Relaxed point defects in Ca2SiO4 (Pnma)

Each is one defect in a periodic cell, named by the atoms that it adds and removes. Nearby atoms may have rearranged, and its site needn't be the most stable one. Unless it was free, the lattice is the bulk crystal's, which may come from another functional.

O in place of one Si atom (Ca32O65Si15, charge -5, atomic moments summing to 0.8 μB), relaxed in r2SCAN:
112
Lattice="0 -6.7476 -10.1515 0 6.7476 -10.1515 11.2065 -6.7476 0" pbc="T T T"
Ca 8.89 -5.104 -17.805
Ca 5.681 -3.291 -17.753
Ca 2.41 -1.806 -17.757
O 9.291 -7.255 -16.813
O 0.382 -1.807 -16.726
O 6.603 -5.038 -16.48
O 5.988 -1.55 -16.278
O 0.841 1.645 -16.322
O 3.842 -3.043 -16.249
O 3.602 -0.467 -16.185
Si 4.499 -1.682 -15.583
Ca 0.047 -0.022 -15.278
Ca 3.154 -4.985 -15.228
Ca 8.035 -1.658 -15.189
Ca 0.081 3.289 -15.229
Si 6.656 -5.043 -14.86
O 7.375 -6.379 -14.246
O 7.448 -3.734 -14.249
O 5.172 -4.976 -14.126
O 9.957 -8.454 -14.034
O 4.573 -1.718 -13.957
O 1.78 -3.77 -13.733
O 10.809 -5.175 -13.631
O 1.834 0.19 -13.647
O 1.84 2.854 -13.543
Si 1.102 -5.102 -13.025
Si 1.122 1.504 -12.986
Ca 8.799 -5.13 -12.729
Ca 5.741 -3.298 -12.658
Ca 5.449 0.08 -12.747
Ca 2.413 -1.81 -12.595
Ca 5.519 -6.593 -12.487
Si 9.949 -8.433 -12.402
Si 10.152 -1.762 -12.334
O 0.273 -1.74 -11.857
O 9.199 -9.745 -11.749
O 9.212 -7.15 -11.727
O 9.387 -3.07 -11.692
O 9.394 -0.464 -11.696
O 0.457 4.946 -11.683
O 6.885 -4.99 -11.512
O 1.12 -5.066 -11.423
O 6.579 1.682 -11.385
O 1.082 1.455 -11.344
O 3.665 -7.226 -11.184
O 3.967 -2.985 -11.23
O 6.099 -1.548 -11.21
O 3.829 3.659 -11.191
O 5.996 -8.402 -11.119
O 3.779 -0.355 -11.146
Si 4.457 -8.473 -10.505
Si 4.585 -1.647 -10.521
Ca 11.029 -10.218 -10.198
Ca 11.15 -3.572 -10.198
Ca 3.154 1.688 -10.16
Ca 8.036 -8.399 -10.095
Ca 0.133 -6.777 -10.109
Ca 8.113 -1.622 -10.098
Ca 0.485 -0.484 -9.95
Si 6.818 -5.046 -9.891
Si 6.643 1.69 -9.752
Ca 2.961 -4.535 -9.656
O 5.26 -5.05 -9.493
O 1.686 -2.539 -9.487
O 10.176 -11.962 -9.318
O 7.479 -6.356 -9.173
O 7.527 -3.741 -9.174
O 7.369 -10.477 -9.128
O 7.33 0.353 -9.098
O 5.134 1.716 -9.069
O 4.49 -8.485 -8.877
O 2.123 -6.67 -8.901
O 10.183 -1.849 -8.886
O 4.68 -1.665 -8.903
O 10.002 -8.435 -8.843
O 10.843 -5.281 -8.63
O 1.761 2.982 -8.647
O 2.04 0.405 -8.451
Si 1.115 1.645 -7.932
Ca 5.053 -6.442 -7.685
Ca 5.629 -3.435 -7.711
Ca 8.751 -5.182 -7.61
Ca 2.497 -1.879 -7.592
Ca 5.575 0.004 -7.569
O 3.738 -4.426 -7.479
Si 10.087 -1.807 -7.265
Si 10.072 -8.461 -7.228
O 9.322 -9.754 -6.558
O 9.34 -3.118 -6.6
O 0.395 -1.689 -6.626
O 9.376 -7.136 -6.515
O 6.695 -5.105 -6.363
O 1.019 1.728 -6.305
O 5.827 -1.849 -6.076
O 3.932 -0.135 -5.99
Ca 2.984 -4.929 -5.43
O 3.181 -2.531 -5.419
Si 4.418 -1.518 -5.256
Ca 7.95 -1.706 -5.08
Ca 0.046 -0.055 -5.072
Ca 11.08 -3.412 -4.999
Si 6.674 -5.065 -4.742
O 5.143 -4.982 -4.126
O 7.457 -3.781 -4.068
O 7.36 -6.383 -4.01
O 10.179 -8.47 -3.809
O 4.764 -1.487 -3.663
O 1.835 0.347 -3.576
O 10.766 -5.133 -3.507
Ca 2.491 -1.794 -2.671
Ca 5.682 -3.311 -2.551
Ca 8.735 -5.138 -2.378

O in place of one Si atom (Ca32O65Si15, charge +1, atomic moments summing to 0.8 μB), loosely relaxed in r2SCAN:
112
Lattice="0 -6.7476 -10.1515 0 6.7476 -10.1515 11.2065 -6.7476 0" pbc="T T T"
O 7.371 -3.737 -19.24
Ca 5.568 -3.376 -17.76
Ca 2.483 -1.773 -17.725
Ca 8.645 -5.062 -17.647
O 9.447 -7.09 -16.764
O 0.46 -1.704 -16.73
O 1.211 1.684 -16.667
O 6.586 -5.062 -16.464
O 3.787 -3.001 -16.216
O 6.055 -1.7 -16.246
O 3.806 -0.381 -16.24
Si 4.548 -1.688 -15.569
Ca 3.149 -5.063 -15.253
Ca 8.072 -1.691 -15.177
Ca 0.011 -0.032 -15.235
Si 6.661 -5.062 -14.839
O 7.418 -6.376 -14.199
O 5.155 -5.063 -14.156
O 7.417 -3.748 -14.199
O 10.173 -8.404 -13.96
O 4.59 -1.683 -13.946
O 10.791 -5.062 -13.779
O 1.838 0.377 -13.779
O 1.838 2.992 -13.779
O 1.834 -3.746 -13.709
Si 1.099 1.685 -13.101
Si 1.113 -5.063 -13.038
Ca 2.473 -1.676 -12.756
Ca 5.617 -6.756 -12.666
Ca 8.76 -5.063 -12.655
Ca 5.618 -3.372 -12.664
Ca 5.644 -0.01 -12.66
Si 10.126 -8.404 -12.333
Si 10.127 -1.72 -12.334
O 9.379 -9.71 -11.676
O 9.403 -7.091 -11.662
O 9.403 -3.033 -11.663
O 0.444 -1.679 -11.682
O 9.383 -0.414 -11.676
O 0.445 5.046 -11.682
O 1.056 1.683 -11.477
O 1.122 -5.065 -11.407
O 6.65 -5.065 -11.399
O 6.652 1.684 -11.385
O 3.778 -0.374 -11.179
O 3.777 3.744 -11.177
O 6.025 -8.423 -11.127
O 3.744 -7.128 -11.146
O 3.744 -2.996 -11.144
O 6.026 -1.703 -11.127
Si 4.499 -8.442 -10.494
Si 4.5 -1.682 -10.494
Ca 3.211 -5.062 -10.245
Ca 0.004 -3.369 -10.207
Ca 0.013 0.011 -10.161
Ca 3.143 1.684 -10.213
Ca 0.014 3.355 -10.164
Ca 8.076 -8.445 -10.084
Ca 8.078 -1.677 -10.084
Si 6.705 -5.063 -9.774
Si 6.663 1.685 -9.76
O 10.019 -11.814 -9.313
O 7.44 -6.378 -9.112
O 5.181 -5.062 -9.114
O 7.441 -3.748 -9.115
O 7.372 0.361 -9.087
O 5.135 1.686 -9.118
O 4.501 -8.424 -8.867
O 10.222 -8.442 -8.881
O 4.502 -1.699 -8.867
O 10.224 -1.688 -8.881
O 10.78 -5.064 -8.639
O 1.832 0.373 -8.629
O 1.832 2.996 -8.63
O 1.811 -6.225 -8.533
O 1.795 -3.904 -8.54
O 1.125 -5.07 -7.967
Si 1.086 1.685 -7.969
Ca 5.632 -6.756 -7.602
Ca 8.76 -5.064 -7.56
Ca 5.635 -3.369 -7.603
Ca 2.482 -1.607 -7.575
Ca 5.567 0.001 -7.607
Si 10.153 -8.441 -7.258
Si 10.153 -1.686 -7.257
O 9.447 -9.784 -6.611
O 9.389 -7.147 -6.594
O 9.39 -2.979 -6.592
O 0.459 -1.673 -6.579
O 6.661 -5.063 -6.313
O 1.038 1.686 -6.343
O 3.805 -2.998 -6.091
O 6.055 -1.678 -6.095
O 3.786 -0.379 -6.065
Si 4.547 -1.692 -5.418
Ca 11.19 -6.737 -5.052
Ca 3.257 -5.062 -5.11
Ca 0.013 -3.344 -5.083
Ca 11.19 -3.386 -5.049
Ca 8.071 -1.685 -5.026
Si 6.73 -5.062 -4.686
O 7.469 -6.377 -4.03
O 5.215 -5.062 -4.012
O 7.468 -3.746 -4.031
O 10.175 -8.466 -3.809
O 4.59 -1.698 -3.795
O 1.834 0.367 -3.558
O 10.788 -5.062 -3.511
Ca 2.473 -1.701 -2.606
Ca 5.644 -3.37 -2.506
Ca 8.769 -5.062 -2.419
Ca 0.01 -0.015 -0.053

Ca in place of one O atom (Ca33O63Si16, charge +2), loosely relaxed in r2SCAN:
112
Lattice="0 -6.7476 -10.1515 0 6.7476 -10.1515 11.2065 -6.7476 0" pbc="T T T"
Ca 5.548 -3.398 -17.754
Ca 2.429 -1.747 -17.843
Ca 8.7 -5.065 -17.698
O 0.41 -1.706 -16.772
O 9.389 -7.097 -16.717
O 6.6 -5.068 -16.489
O 1.199 1.656 -16.521
O 3.703 -2.876 -16.253
O 3.889 -0.214 -16.331
O 6.041 -1.728 -16.213
Si 4.511 -1.595 -15.61
Ca 3.115 -5.062 -15.289
Ca 11.203 -3.415 -15.272
Ca 0.006 -0.019 -15.234
Ca 8.085 -1.725 -15.15
Si 6.65 -5.066 -14.865
Ca 3.138 1.665 -14.823
O 7.382 -6.374 -14.188
O 5.122 -5.062 -14.223
O 7.39 -3.758 -14.199
O 10.2 -8.455 -13.952
O 4.5 -1.56 -13.989
O 10.688 -5.078 -13.739
O 1.811 -3.758 -13.719
O 1.734 0.369 -13.614
O 1.728 2.991 -13.631
Si 1.057 -5.074 -13.086
Si 0.945 1.683 -12.992
Ca 5.573 -3.336 -12.758
Ca 5.556 -6.777 -12.737
Ca 2.441 -1.686 -12.719
Ca 5.679 -0.003 -12.656
Ca 8.693 -5.082 -12.623
Si 10.112 -1.724 -12.36
Si 10.144 -8.46 -12.325
O 9.409 -9.782 -11.67
O 9.376 -7.153 -11.687
O 9.371 -3.025 -11.688
O 9.335 -0.405 -11.734
O 0.401 5.069 -11.654
O 0.441 -1.7 -11.634
O 1.009 -5.078 -11.453
O 6.484 -5.06 -11.423
O 0.923 1.69 -11.379
O 6.672 1.693 -11.396
O 6.033 -8.407 -11.173
O 3.762 -7.127 -11.172
O 3.778 -2.982 -11.203
O 6.045 -1.716 -11.192
O 3.807 -0.369 -11.16
O 3.788 3.748 -11.163
Si 4.521 -8.431 -10.505
Ca 3.151 -5.031 -10.498
Si 4.539 -1.689 -10.515
Ca 8.074 -8.489 -10.152
Ca 8.056 -1.673 -10.161
Ca 11.05 0.021 -10.233
Ca 3.122 1.683 -10.231
Ca 11.151 -6.759 -10.136
Ca 0.012 -3.385 -10.138
Ca 11.163 -3.357 -10.126
Si 6.666 -5.063 -9.816
Si 6.668 1.684 -9.771
O 7.465 -6.365 -9.211
O 7.481 -3.771 -9.213
O 7.388 -10.493 -9.097
O 7.393 0.36 -9.11
O 5.137 1.685 -9.132
O 5.178 -5.05 -9.012
O 10.14 -8.477 -8.889
O 4.568 -8.4 -8.875
O 4.599 -1.741 -8.886
O 10.113 -1.648 -8.889
O 1.93 -3.936 -8.663
O 1.822 0.359 -8.654
O 10.74 -11.825 -8.638
O 10.778 -5.063 -8.627
O 1.833 2.987 -8.644
Si 1.052 -5.278 -8.03
Si 1.092 1.673 -7.987
Ca 2.443 -1.664 -7.718
Ca 5.947 -6.906 -7.632
Ca 8.802 -5.077 -7.583
Ca 6.013 -3.199 -7.616
Ca 5.539 0.024 -7.607
Ca 3.59 -4.994 -7.428
Si 10.103 -8.471 -7.266
Si 10.087 -1.666 -7.263
O 9.378 -9.779 -6.582
O 9.353 -7.154 -6.619
O 9.315 -2.976 -6.624
O 0.429 -1.721 -6.633
O 6.636 -5.056 -6.351
O 1.053 1.672 -6.362
O 3.893 -3.141 -6.156
O 3.701 -0.488 -6.114
O 6.041 -1.631 -6.047
Si 4.508 -1.754 -5.447
Ca 11.181 -3.392 -5.102
Ca 0.009 -0.035 -5.101
Ca 8.087 -1.648 -4.978
Si 6.713 -5.057 -4.717
O 7.45 -6.378 -4.082
O 7.448 -3.738 -4.071
O 5.218 -5.056 -4.002
O 10.189 -8.478 -3.83
O 4.491 -1.786 -3.826
O 10.759 -5.088 -3.604
O 1.827 0.367 -3.571
Ca 2.423 -1.693 -2.555
Ca 8.755 -5.059 -2.519
Ca 5.661 -3.363 -2.5

Ca in place of one O atom (Ca33O63Si16, charge +4), loosely relaxed in r2SCAN:
112
Lattice="0 -6.7476 -10.1515 0 6.7476 -10.1515 11.2065 -6.7476 0" pbc="T T T"
Ca 11.009 -6.631 -20.293
Ca 2.499 -1.985 -17.777
Ca 8.659 -5.136 -17.706
Ca 5.632 -3.407 -17.738
O 0.47 -1.683 -16.812
O 9.435 -7.095 -16.726
O 6.629 -5.094 -16.475
O 1.263 1.776 -16.478
O 3.827 -0.28 -16.355
O 3.778 -2.946 -16.212
O 6.057 -1.697 -16.211
Si 4.526 -1.608 -15.6
Ca 3.144 -5.076 -15.283
Ca 0.07 -0.005 -15.27
Ca 8.072 -1.709 -15.133
Ca 10.972 -3.425 -15.021
Si 6.672 -5.078 -14.85
O 7.379 -6.388 -14.158
O 5.139 -5.059 -14.22
O 7.426 -3.764 -14.199
O 10.215 -8.401 -14.013
O 4.516 -1.549 -13.986
O 10.654 -5.158 -13.684
O 1.842 -3.756 -13.69
O 1.767 0.411 -13.624
O 1.605 3.029 -13.582
Si 1.101 -5.076 -13.064
Si 0.921 1.654 -12.95
Ca 5.591 -3.319 -12.778
Ca 5.516 -6.787 -12.747
Ca 2.459 -1.646 -12.728
Ca 5.696 0.019 -12.686
Ca 8.647 -5.08 -12.565
Si 10.121 -8.401 -12.394
Si 10.119 -1.64 -12.287
O 9.39 -9.75 -11.778
O 9.333 -7.138 -11.712
O 9.393 -2.977 -11.68
O 0.415 -1.651 -11.686
O 9.342 -0.33 -11.656
O 0.399 5.17 -11.567
O 1.056 -5.098 -11.425
O 6.409 -5.07 -11.401
O 6.673 1.704 -11.411
O 0.911 1.653 -11.344
O 5.971 -8.408 -11.18
O 3.805 -2.926 -11.226
O 6.088 -1.69 -11.23
O 3.843 -0.333 -11.172
O 3.747 3.73 -11.167
O 3.694 -7.132 -11.1
Ca 3.262 -4.955 -10.572
Si 4.473 -8.456 -10.492
Si 4.593 -1.648 -10.549
Ca 11.143 -10.137 -10.362
Ca 8.011 -8.497 -10.233
Ca 3.129 1.666 -10.221
Ca 11.07 -6.769 -10.132
Ca 11.183 -3.35 -10.125
Ca 8.051 -1.686 -10.133
Si 6.631 -5.083 -9.798
Si 6.67 1.681 -9.786
O 7.442 -6.386 -9.202
O 7.462 -3.796 -9.205
O 7.407 -10.502 -9.116
O 7.405 0.357 -9.123
O 5.151 1.682 -9.12
O 10.012 -8.59 -8.997
O 5.137 -5.065 -8.982
O 4.526 -8.443 -8.859
O 4.66 -1.713 -8.918
O 10.16 -1.61 -8.892
O 2.053 -3.963 -8.685
O 10.749 -5.058 -8.633
O 1.722 0.267 -8.623
O 1.841 2.893 -8.644
O 10.808 -11.597 -8.524
Si 1.049 1.618 -7.977
Ca 2.609 -1.629 -7.839
Ca 5.893 -6.915 -7.656
Si 0.789 -4.185 -7.664
Ca 8.804 -5.091 -7.579
Ca 5.986 -3.23 -7.609
Ca 5.582 0.02 -7.595
Si 10.049 -8.709 -7.396
Ca 3.513 -5.089 -7.378
Si 10.129 -1.666 -7.268
O 0.452 -2.589 -7.108
O 9.242 -9.848 -6.558
O 9.747 -7.307 -6.641
O 9.371 -2.983 -6.641
O 6.675 -5.087 -6.379
O 1.041 1.648 -6.35
O 3.881 -3.162 -6.204
O 3.678 -0.512 -6.135
O 6.025 -1.649 -6.038
Si 4.489 -1.777 -5.458
Ca 11.201 -3.377 -5.088
Ca 8.095 -1.638 -4.998
Ca 0.06 -0.006 -5.032
Si 6.734 -5.05 -4.746
Ca 3.135 -4.922 -4.592
O 7.488 -6.367 -4.112
O 7.458 -3.728 -4.102
O 5.235 -5.053 -4.045
O 10.194 -8.384 -3.769
O 4.427 -1.83 -3.841
O 10.797 -5.092 -3.581
O 1.862 0.365 -3.557
Ca 8.742 -5.045 -2.553
Ca 5.665 -3.362 -2.515
Ca 2.394 -1.686 -2.509

Ca in place of one O atom (Ca33O63Si16, charge -2, atomic moments summing to 0.7 μB), relaxed in r2SCAN:
112
Lattice="0 -6.7476 -10.1515 0 6.7476 -10.1515 11.2065 -6.7476 0" pbc="T T T"
Ca 0.098 -0.058 -20.218
Ca 8.837 -5.063 -17.774
Ca 5.856 -3.35 -17.722
Ca 2.334 -2.259 -17.554
O 9.364 -7.107 -16.741
O 0.373 -1.721 -16.694
O 6.841 -5.105 -16.51
O 0.974 1.824 -16.527
O 3.593 -0.593 -16.315
O 3.896 -3.182 -16.191
O 6.008 -1.68 -16.05
Si 4.455 -1.771 -15.56
Ca 11.203 -6.672 -15.277
Ca 3.165 -5.116 -15.147
Ca 8.082 -1.726 -15.122
Si 6.795 -5.083 -14.884
O 5.262 -5.08 -14.333
O 7.486 -6.386 -14.161
O 7.491 -3.758 -14.2
O 10.134 -8.377 -13.965
O 4.405 -1.689 -13.942
O 1.821 0.401 -13.757
O 10.796 -5.01 -13.722
O 1.711 -3.731 -13.723
O 1.859 3.035 -13.693
Si 0.998 -5.065 -13.068
Si 1.109 1.716 -13.068
Ca 5.573 -0.007 -12.767
Ca 5.502 -3.406 -12.73
Ca 2.393 -1.631 -12.734
Ca 5.529 -6.625 -12.619
Ca 8.776 -5.03 -12.629
Si 10.074 -8.403 -12.339
Si 10.115 -1.672 -12.303
O 9.324 -9.717 -11.705
O 9.365 -7.089 -11.669
O 0.385 -1.682 -11.681
O 0.436 5.073 -11.698
O 9.413 -2.997 -11.63
O 9.389 -0.369 -11.619
O 6.726 -4.945 -11.453
O 0.95 -5.061 -11.447
O 6.572 1.64 -11.432
O 1.07 1.678 -11.44
O 5.994 -8.401 -11.161
O 3.711 -2.814 -11.194
O 6.024 -1.661 -11.219
O 3.826 -0.258 -11.196
O 3.806 3.7 -11.163
O 3.681 -7.164 -10.92
Ca 3.121 -4.829 -10.621
Si 4.531 -1.58 -10.518
Si 4.511 -8.502 -10.445
Ca 11.154 -6.748 -10.177
Ca 3.189 1.667 -10.181
Ca 11.093 -10.117 -10.149
Ca 8.023 -8.429 -10.059
Ca 8.034 -1.71 -10.116
Ca 0.109 3.421 -10.144
Si 6.709 -4.995 -9.836
Si 6.691 1.625 -9.806
O 5.178 -5.213 -9.251
O 7.549 -10.604 -9.234
O 7.61 -6.224 -9.237
O 7.283 -3.657 -9.079
O 7.405 0.298 -9.15
O 5.211 1.706 -9.074
O 10.112 -8.406 -8.88
O 10.099 -1.737 -8.851
O 4.56 -1.636 -8.894
O 4.637 -8.525 -8.81
O 10.832 -11.829 -8.674
O 10.765 -5.06 -8.659
O 1.68 -3.497 -8.736
O 1.752 0.262 -8.654
O 1.861 2.814 -8.679
Ca 3.536 -6.566 -8.359
Si 1.21 -4.954 -8.039
Si 1.055 1.573 -7.984
Ca 8.778 -4.926 -7.625
Ca 5.399 -3.517 -7.562
Ca 2.421 -1.665 -7.637
Ca 5.654 -0.018 -7.578
Ca 6.26 -6.91 -7.514
Si 10.046 -8.398 -7.258
Si 10.074 -1.685 -7.234
O 9.396 -9.741 -6.563
O 9.284 -7.08 -6.601
O 0.363 -1.586 -6.59
O 9.33 -2.977 -6.546
O 1.017 1.705 -6.362
O 6.836 -5.014 -6.317
O 5.987 -1.742 -6.061
O 3.805 -0.299 -6.096
O 3.648 -2.892 -5.996
Si 4.479 -1.624 -5.395
Ca 3.152 -5.049 -5.233
Ca 11.104 -6.713 -5.081
Ca 0.044 -3.302 -5.079
Ca 11.079 -3.371 -5.018
Ca 8.018 -1.664 -5.004
Si 6.757 -5.033 -4.7
O 5.201 -5.035 -4.13
O 7.456 -6.361 -4.021
O 7.454 -3.726 -3.986
O 10.128 -8.409 -3.779
O 4.532 -1.589 -3.763
O 10.679 -5.061 -3.557
O 1.708 0.351 -3.573
Ca 5.596 -3.343 -2.554
Ca 2.453 -1.665 -2.533
Ca 8.713 -5.074 -2.402

Ca in place of one O atom (Ca33O63Si16, charge -4), relaxed in r2SCAN:
112
Lattice="0 -6.7476 -10.1515 0 6.7476 -10.1515 11.2065 -6.7476 0" pbc="T T T"
Ca 0.054 -0.04 -20.282
O 4.21 -2.09 -19.089
Ca 8.781 -5.046 -17.766
Ca 5.773 -3.27 -17.832
Ca 2.385 -1.997 -17.679
O 9.409 -7.035 -16.756
O 0.408 -1.666 -16.748
O 6.788 -5.061 -16.519
O 1.076 1.735 -16.543
O 3.632 -0.546 -16.299
O 3.853 -3.123 -16.247
O 6.048 -1.697 -16.056
Si 4.479 -1.753 -15.581
Ca 0.047 0.046 -15.254
Ca 3.184 -5.059 -15.155
Ca 8.106 -1.828 -14.998
Si 6.777 -5.099 -14.886
O 5.257 -5.089 -14.3
O 7.493 -6.408 -14.21
O 7.506 -3.804 -14.186
O 10.185 -8.4 -13.976
O 4.432 -1.719 -13.954
O 10.831 -5.029 -13.75
O 1.858 0.386 -13.763
O 1.706 -3.711 -13.737
O 1.865 3.02 -13.727
Si 1.008 -5.052 -13.085
Si 1.142 1.698 -13.086
Ca 2.405 -1.647 -12.752
Ca 5.605 -0.034 -12.822
Ca 8.793 -5.082 -12.655
Ca 5.519 -3.469 -12.624
Ca 5.5 -6.615 -12.506
Si 10.108 -8.431 -12.35
Si 10.153 -1.697 -12.317
O 9.356 -9.74 -11.717
O 9.384 -7.119 -11.71
O 9.454 -3.022 -11.653
O 0.402 -1.692 -11.652
O 9.403 -0.397 -11.66
O 0.466 5.064 -11.676
O 0.893 -5.06 -11.462
O 6.884 -5.028 -11.471
O 6.627 1.598 -11.48
O 1.063 1.653 -11.457
O 3.694 3.593 -11.363
O 3.634 -2.784 -11.15
O 5.985 -1.644 -11.206
O 3.819 -0.227 -11.249
O 5.89 -8.542 -11.138
O 3.591 -7.275 -10.99
Si 4.359 -8.651 -10.538
Ca 3.064 -4.832 -10.524
Si 4.487 -1.546 -10.524
Ca 11.057 -10.143 -10.15
Ca 7.992 -1.758 -10.162
Ca 3.181 1.666 -10.185
Ca 0.102 3.366 -10.198
Ca 7.945 -8.388 -10.106
Ca 11.072 -6.75 -10.143
Si 6.726 1.601 -9.853
Si 6.625 -5.178 -9.821
O 7.58 -10.626 -9.279
O 7.928 -6.145 -9.266
O 7.204 -3.676 -9.154
O 7.42 0.275 -9.164
O 5.233 1.699 -9.157
O 10.095 -8.467 -8.878
O 10.131 -1.734 -8.876
O 4.514 -1.544 -8.898
O 1.877 -6.362 -8.655
O 10.81 -5.033 -8.656
O 1.673 -3.641 -8.743
O 1.78 0.303 -8.657
O 1.848 2.905 -8.669
O 10.805 -11.878 -8.639
Ca 4.175 -6.58 -8.445
Si 1.145 -5.016 -8.019
Si 1.099 1.625 -7.982
Ca 8.814 -4.645 -7.803
Ca 2.443 -1.702 -7.676
Ca 5.509 -3.437 -7.594
Ca 5.623 0.04 -7.589
Si 10.044 -8.454 -7.257
Si 10.104 -1.61 -7.254
Ca 7 -6.884 -7.217
O 9.267 -7.148 -6.595
O 0.373 -1.614 -6.627
O 9.431 -9.797 -6.529
O 9.361 -2.877 -6.542
O 1.039 1.702 -6.361
O 7.063 -4.781 -6.29
O 5.991 -1.669 -6.056
O 3.786 -0.263 -6.108
O 3.652 -2.85 -5.994
Si 4.478 -1.576 -5.399
Ca 3.262 -5.065 -5.306
Ca 11.105 -6.705 -5.12
Ca 11.132 -3.362 -5.078
Ca 0.114 -3.334 -5.105
Ca 8.026 -1.654 -5.001
Si 6.861 -4.954 -4.705
O 5.289 -5.021 -4.189
O 7.533 -6.335 -4.102
O 7.508 -3.677 -3.901
O 10.205 -8.444 -3.791
O 4.537 -1.559 -3.772
O 10.694 -5.047 -3.602
O 1.699 0.361 -3.602
Ca 2.439 -1.66 -2.655
Ca 5.581 -3.36 -2.6
Ca 8.757 -5.068 -2.409

Ca in place of one O atom (Ca33O63Si16, charge +3, atomic moments summing to 0.3 μB), relaxed in r2SCAN:
112
Lattice="0 -6.7476 -10.1515 0 6.7476 -10.1515 11.2065 -6.7476 0" pbc="T T T"
Ca 11.164 -6.655 -20.19
Ca 2.486 -1.9 -17.851
Ca 8.65 -5.124 -17.708
Ca 5.604 -3.405 -17.747
O 0.463 -1.704 -16.793
O 9.435 -7.096 -16.735
O 6.623 -5.085 -16.478
O 3.833 -0.261 -16.328
O 3.753 -2.931 -16.24
O 6.044 -1.705 -16.203
Si 4.507 -1.616 -15.602
Ca 3.14 -5.064 -15.295
Ca 0.075 0.001 -15.285
Ca 8.057 -1.703 -15.113
Ca 10.968 -3.415 -14.999
Si 6.677 -5.074 -14.855
O 7.399 -6.383 -14.18
O 5.143 -5.068 -14.229
O 7.42 -3.761 -14.189
O 10.213 -8.392 -14.012
O 4.509 -1.586 -13.984
O 10.671 -5.163 -13.68
O 1.836 -3.755 -13.703
O 1.792 0.412 -13.65
O 1.628 3.03 -13.596
Si 1.091 -5.077 -13.079
Si 0.951 1.652 -12.968
Ca 5.55 -6.805 -12.77
Ca 5.572 -3.353 -12.758
Ca 2.458 -1.656 -12.726
Ca 5.675 -0.005 -12.681
Ca 8.659 -5.068 -12.566
Si 10.118 -8.39 -12.394
Si 10.141 -1.613 -12.261
O 9.392 -9.739 -11.776
O 9.332 -7.127 -11.706
O 9.408 -2.962 -11.676
O 0.415 -1.636 -11.692
O 9.386 -0.312 -11.603
O 0.434 5.159 -11.574
O 1.036 -5.086 -11.445
O 6.446 -5.086 -11.401
O 0.939 1.651 -11.358
O 6.659 1.676 -11.404
O 6.02 -8.438 -11.219
O 3.787 -7.143 -11.196
O 3.801 -2.966 -11.207
O 6.083 -1.713 -11.225
O 3.832 -0.364 -11.169
O 3.775 3.722 -11.166
Ca 3.216 -5.035 -10.57
Si 4.522 -8.457 -10.522
Si 4.585 -1.679 -10.541
Ca 11.159 -10.126 -10.362
Ca 8.02 -8.499 -10.217
Ca 3.133 1.658 -10.223
Ca 11.08 -6.759 -10.134
Ca 8.068 -1.678 -10.119
Ca 0.002 3.405 -10.132
Si 6.626 -5.091 -9.793
Si 6.659 1.668 -9.78
O 7.441 -6.39 -9.191
O 7.438 -3.796 -9.19
O 7.396 -10.512 -9.121
O 7.393 0.35 -9.109
O 5.141 1.667 -9.112
O 10.011 -8.559 -8.979
O 5.124 -5.09 -8.993
O 4.601 -8.439 -8.893
O 4.662 -1.719 -8.912
O 10.151 -1.643 -8.882
O 1.971 -3.789 -8.684
O 10.757 -5.045 -8.639
O 1.731 0.28 -8.633
O 1.853 2.903 -8.647
O 10.761 -11.512 -8.509
Si 1.059 1.632 -7.983
Ca 2.605 -1.627 -7.832
Ca 5.892 -6.9 -7.631
Ca 8.805 -5.074 -7.585
Si 0.743 -4.099 -7.649
Ca 5.906 -3.29 -7.597
Ca 5.591 0.003 -7.589
Ca 3.338 -5.222 -7.504
Si 10.013 -8.669 -7.375
Si 10.129 -1.678 -7.26
O 0.404 -2.514 -7.038
O 9.2 -9.817 -6.551
O 9.689 -7.267 -6.626
O 9.364 -2.986 -6.619
O 6.725 -5.105 -6.356
O 1.041 1.64 -6.357
O 1.204 -4.907 -6.318
O 3.859 -3.173 -6.222
O 3.691 -0.513 -6.124
O 6.026 -1.677 -6.045
Si 4.485 -1.801 -5.471
Ca 0.002 3.373 -5.091
Ca 8.097 -1.654 -5.004
Ca 0.054 -0.007 -5.043
Si 6.754 -5.067 -4.725
Ca 3.159 -4.905 -4.662
O 7.494 -6.381 -4.071
O 7.473 -3.743 -4.078
O 5.246 -5.073 -4.043
O 4.44 -1.859 -3.852
O 10.19 -8.36 -3.749
O 10.789 -5.091 -3.598
O 1.856 0.364 -3.568
Ca 8.762 -5.066 -2.508
Ca 5.668 -3.389 -2.522
Ca 2.422 -1.688 -2.52
